Relaxed point defects in TbAs4La2Au2 (C2/m)

Each is one defect in a periodic cell, named by the atoms that it adds and removes. Nearby atoms may have rearranged, and its site needn't be the most stable one. Unless it was free, the lattice is the bulk crystal's, which may come from another functional.

One Tb vacancy (As32Au16La16Tb7), relaxed in LDA:
71
Lattice="-2.9073 0 -13.4198 4.4829 8.5186 -13.4136 4.4829 -8.5186 -13.4136" pbc="T T T"
As 6.028 0 -35.145
Au 4.805 -2.124 -34.671
Au 4.805 2.124 -34.671
Au 6.552 0 -32.413
As 5.29 -2.114 -31.972
As 5.29 2.114 -31.972
La 4.058 -4.224 -30.14
La 4.004 0 -30.148
La 4.058 4.224 -30.14
As 2.869 -6.296 -28.421
As 2.793 -2.121 -28.404
As 6.393 0 -28.426
As 2.793 2.121 -28.404
As 2.869 6.296 -28.421
Tb 5.274 -2.125 -26.832
Tb 5.274 2.125 -26.832
As 4.029 -4.265 -25.266
As 4.03 0 -25.264
As 4.029 4.265 -25.266
La 2.78 -6.422 -23.6
La 6.534 0 -23.604
La 2.78 6.422 -23.6
La 2.808 -2.138 -23.531
La 2.808 2.138 -23.531
As 1.553 -4.264 -21.697
As 5.25 -2.142 -21.699
As 1.572 0 -21.673
As 5.25 2.142 -21.699
As 1.553 4.264 -21.697
Au 4.005 -4.283 -21.252
Au 4.046 0 -21.281
Au 4.005 4.283 -21.252
Au 0.329 -2.129 -21.218
Au 0.329 2.129 -21.218
Au 2.053 -4.283 -18.995
Au 5.729 -2.129 -19.029
Au 2.013 0 -18.966
Au 5.729 2.129 -19.029
Au 2.053 4.283 -18.995
As 4.486 0 -18.574
As 4.505 -4.264 -18.55
As 0.809 -2.142 -18.548
As 0.809 2.142 -18.548
As 4.505 4.264 -18.55
La 3.251 -2.138 -16.716
La 3.251 2.138 -16.716
La 3.278 -6.422 -16.647
La -0.476 0 -16.644
La 3.278 6.422 -16.647
As 2.029 -4.265 -14.981
As 2.029 0 -14.983
As 2.029 4.265 -14.981
Tb 4.483 -4.264 -13.414
Tb 0.784 -2.125 -13.416
Tb 4.483 0 -13.414
Tb 0.784 2.125 -13.416
Tb 4.483 4.264 -13.414
As 3.189 -6.296 -11.826
As 3.266 -2.121 -11.843
As -0.334 0 -11.821
As 3.266 2.121 -11.843
As 3.189 6.296 -11.826
La 2 -4.224 -10.107
La 2.055 0 -10.099
La 2 4.224 -10.107
As 0.769 -2.114 -8.275
As 0.769 2.114 -8.275
Au -0.493 0 -7.834
Au 1.253 -2.124 -5.576
Au 1.253 2.124 -5.576
As 0.031 0 -5.102
